Relaxed surfaces of AgCs15Pd8I16Cl32 (C2)

Miller indices refer to the conventional cell with roughly a = 17.9 Å, b = 22.9 Å, c = 14.5 Å, beta = 128.1°. A slab's termination, or an adsorbate's site, needn't be the most stable one. Unless it was free, the lattice is the bulk crystal's, which may come from another functional.

A (100) slab (2 Ag, 64 Cl, 30 Cs, 32 I and 16 Pd atoms), relaxed in r2SCAN with the first 92 atoms held:
144
Lattice="14.7444 0 0 0 23.3925 0 0 0 33.318" pbc="T T F"
Cs 5.474 0.024 13.131
Cl 1.754 0.602 13.112
Pd 1.728 2.919 13.092
Cl 1.747 5.24 13.112
Cs 5.474 5.877 13.131
Cs 12.846 5.851 13.131
Cs 12.846 11.672 13.131
Cl 9.287 12.341 13.106
Ag 5.474 14.09 13.131
Pd 1.679 14.653 13.142
Pd 9.268 14.653 13.121
Cl 9.197 16.973 13.103
Cs 12.846 17.56 13.131
Cs 5.474 17.852 13.131
Cs 12.846 23.335 13.131
Cl 9.193 0.602 13.151
Pd 9.219 2.919 13.171
Cl 9.2 5.24 13.151
Cl 1.66 12.341 13.157
Cl 1.75 16.973 13.159
I 10.004 8.773 14.219
I 2.697 8.798 14.251
I 2.651 20.495 14.261
I 10.013 20.472 14.262
Cl 14.651 2.917 14.537
Cl 7.372 2.921 14.568
Cl 7.471 14.639 14.615
Cl 14.648 14.672 14.603
Cl 13.734 8.743 15.245
Cl 13.767 20.414 15.215
Cl 6.345 8.684 15.303
Cl 6.384 20.496 15.275
I 3.694 2.9 15.523
I 10.968 2.885 15.53
I 3.726 14.527 15.508
I 11.032 14.589 15.539
Cs 8.093 11.577 16.51
Cs 0.856 5.886 16.628
Cs 8.176 5.911 16.634
Cl 11.906 11.079 16.637
Cl 4.545 18.133 16.647
Cl 11.93 18.084 16.631
Pd 11.916 20.406 16.613
Cl 11.916 22.721 16.59
Cl 4.491 6.388 16.687
Cl 11.876 6.437 16.671
Pd 4.505 8.709 16.705
Pd 11.895 8.763 16.654
Cl 4.505 11.025 16.728
Cs 0.856 11.643 16.661
Cs 0.82 17.583 16.69
Cs 8.245 17.607 16.684
Pd 4.526 20.459 16.664
Cl 4.515 22.775 16.681
Cs 0.82 23.339 16.657
Cs 8.328 23.273 16.808
I 12.695 2.831 17.81
I 5.389 2.893 17.779
I 5.453 14.582 17.788
I 12.727 14.596 17.795
Cl 10.037 8.8 18.043
Cl 10.076 20.38 18.015
Cl 2.653 8.718 18.103
Cl 2.687 20.44 18.073
Cl 8.949 2.942 18.703
Cl 1.773 2.976 18.715
Cl 9.049 14.617 18.75
Cl 1.77 14.613 18.781
I 6.408 8.776 19.056
I 13.77 8.798 19.057
I 6.417 20.469 19.099
I 13.724 20.495 19.067
Pd 7.201 14.616 20.147
Cl 0.017 0.645 20.161
Cl 7.133 0.645 20.212
Ag 10.947 2.394 20.187
Pd 7.153 2.957 20.197
Pd 14.741 2.957 20.176
Cl 7.223 5.276 20.215
Cl 14.671 5.276 20.159
Cs 3.575 5.864 20.187
Cs 10.947 6.156 20.187
Cs 3.575 11.639 20.187
Cs 10.947 11.72 20.187
Cl 7.228 12.298 20.167
Cl 14.667 12.298 20.206
Pd 14.693 14.616 20.226
Cl 7.221 16.936 20.167
Cl 14.674 16.936 20.206
Cs 3.575 17.547 20.187
Cs 10.947 17.574 20.187
Cs 3.575 23.368 20.187
Cl 0.915 20.519 8.318
Cl 8.326 20.536 8.342
I 13.147 14.51 8.415
Cs 9.915 17.646 9.698
Cs 2.499 17.745 9.724
Cl 13.747 18.184 9.668
Cl 6.343 18.256 9.664
Pd 13.82 20.499 9.734
Pd 6.464 20.574 9.724
Cl 13.705 22.821 9.669
Cl 6.42 22.908 9.683
Cs 2.47 23.325 9.709
Cs 9.985 23.255 9.779
I 0.017 14.485 10.675
I 0.101 2.98 10.903
I 7.446 14.546 10.978
Cl 11.885 20.47 11.008
Cl 4.502 20.596 10.963
Cl 11.012 2.886 11.699
Cl 3.492 14.656 11.654
Cl 3.661 2.897 11.763
Cl 11.14 14.703 11.761
I 8.449 8.81 11.931
I 1.098 8.774 11.969
I 0.841 20.496 12.003
I 8.226 20.5 12.007
I 0.836 8.8 21.315
I 8.195 8.803 21.311
I 0.579 20.47 21.349
I 7.971 20.506 21.387
Cl 5.281 3.007 21.557
Cl 5.409 14.583 21.619
Cl 12.76 14.593 21.555
Cl 12.929 2.96 21.664
I 8.975 2.85 22.34
Cl 4.536 8.774 22.31
Cl 11.919 8.9 22.355
I 1.576 14.676 22.415
I 1.66 2.789 22.643
Cs 6.436 11.558 23.539
Cs 6.506 5.95 23.62
Cs 13.921 6.049 23.594
Pd 2.601 8.803 23.584
Pd 9.957 8.878 23.594
Cl 2.716 11.124 23.649
Cl 10 11.212 23.635
Cs 13.95 11.629 23.609
Cl 2.673 6.488 23.65
Cl 10.077 6.56 23.654
I 3.274 2.814 24.903
Cl 0.761 8.823 25
Cl 8.095 8.839 24.976

A (11-1) slab (1 Ag, 32 Cl, 15 Cs, 16 I and 8 Pd atoms), relaxed in r2SCAN with the first 32 atoms held:
72
Lattice="14.6121 0 0 5.3902 13.6924 0 0 0 30.4167" pbc="T T F"
Cl 9.867 3.686 13.253
Cl 12.651 10.707 13.335
Cl 11.775 1.03 13.378
Cl 4.44 1.099 13.422
Cl 2.586 3.815 13.416
Cl 7.056 7.976 13.352
Cl 14.505 7.976 13.351
Cl 5.247 10.691 13.375
Cs 0.813 0.519 13.712
Cs 8.071 0.482 13.699
Cs 3.474 7.452 13.671
I 6.278 4.319 14.184
I 8.978 11.121 14.235
I 13.529 4.428 14.258
I 16.259 11.167 14.268
Ag 10.78 5.358 14.945
I 8.032 5.54 16.086
I 15.283 5.556 16.217
I 10.653 12.321 16.159
I 17.995 12.315 16.197
Cs 13.362 9.276 16.549
Cs 3.474 2.405 16.742
Cs 6.173 9.289 16.698
Cs 10.78 2.144 16.901
Cl 7.144 1.895 17.032
Cl 4.363 6.007 17.018
Cl 17.119 8.719 17.022
Cl 14.337 12.831 17.049
Cl 7.055 12.895 17.044
Cl 14.417 1.913 17.062
Cl 11.694 6.093 17.208
Cl 9.764 8.763 17.176
I 8.427 0.78 8.006
I 3.804 7.627 8.033
I 11.127 7.617 8.07
I 10.104 1.942 9.857
I 5.472 8.773 9.921
I 12.772 8.768 9.966
Cs 15.277 5.622 10.763
Cs 8.132 5.712 10.797
Cs 10.707 12.24 10.793
Cs 17.955 12.301 10.76
Cl 11.807 4.964 10.941
Cl 13.711 2.26 11.031
Cl 8.911 9.234 10.951
Cl 16.336 9.188 10.965
Cl 7.084 12.001 10.995
Cl 14.459 11.952 10.956
Cl 6.329 2.371 11.092
Cl 4.46 5.092 11.073
Pd 11.806 2.987 12.127
Pd 7.081 9.967 12.149
Pd 14.488 9.955 12.141
Pd 4.523 3.14 12.312
Pd 17.081 6.703 18.168
Pd 12.458 13.574 18.193
Pd 19.776 13.572 18.206
Pd 9.794 6.79 18.395
Cl 5.272 0.711 19.433
Cl 2.568 4.738 19.429
Cl 15.302 7.502 19.415
Cl 5.248 11.59 19.427
Cl 12.525 11.625 19.439
Cl 12.595 0.649 19.494
Cs 6.308 4.32 19.475
Cl 9.823 4.734 19.514
Cl 7.9 7.497 19.528
Cs 16.236 11.108 19.541
Cs 13.667 4.385 19.639
Cs 9.045 11.23 19.587
I 11.487 7.931 20.512
I 13.164 9.022 22.446
